Relaxed surfaces of BeZnSe2 (P-4m2)

Miller indices refer to the conventional cell with roughly a = 3.8 Å, c = 5.4 Å. A slab's termination, or an adsorbate's site, needn't be the most stable one. Unless it was free, the lattice is the bulk crystal's, which may come from another functional.

A (112) slab (7 Be, 14 Se and 7 Zn atoms), relaxed in r2SCAN:
28
Lattice="5.3918 0 0 0 7.6798 0 0 0 25.6503" pbc="T T F"
Se 1.456 7.581 6.847
Se 1.218 4.008 7.038
Zn 2.379 1.99 7.481
Be 2.39 5.761 7.557
Zn 0.101 0.054 8.865
Be 0.055 3.896 8.943
Se 4.105 5.723 8.903
Se 4.125 2.067 9.098
Se 1.409 3.824 10.8
Be 2.76 1.993 10.924
Zn 2.747 5.854 10.928
Se 1.387 0.183 10.979
Se 4.108 1.932 12.731
Be 0.06 0.109 12.825
Zn 0.074 3.949 12.825
Se 4.108 5.966 12.919
Se 1.387 0.035 14.672
Zn 2.747 2.044 14.722
Be 2.76 5.905 14.727
Se 1.409 4.074 14.85
Se 4.125 5.831 16.552
Se 4.105 2.175 16.748
Be 0.055 4.002 16.708
Zn 0.101 0.164 16.785
Be 2.39 2.137 18.094
Zn 2.379 5.907 18.169
Se 1.218 3.89 18.612
Se 1.456 0.316 18.804

A (100) slab (4 Be, 8 Se and 4 Zn atoms), relaxed in r2SCAN with the first 8 atoms held:
16
Lattice="3.8126 0 0 0 5.4688 0 0 0 27.284" pbc="T T F"
Be 0 0 10.783
Se 1.906 1.231 10.783
Zn 1.906 2.734 12.689
Se 0 4.238 12.689
Be 0 0 14.595
Se 1.906 1.231 14.595
Zn 1.906 2.734 16.501
Se 0 4.238 16.501
Se 1.906 1.232 6.803
Be 0 0.322 7.43
Zn 1.906 2.671 8.773
Se 0 4.196 8.917
Se 1.906 1.219 18.422
Be 0 5.449 18.455
Zn 1.906 3.097 19.864
Se 0 4.356 20.389
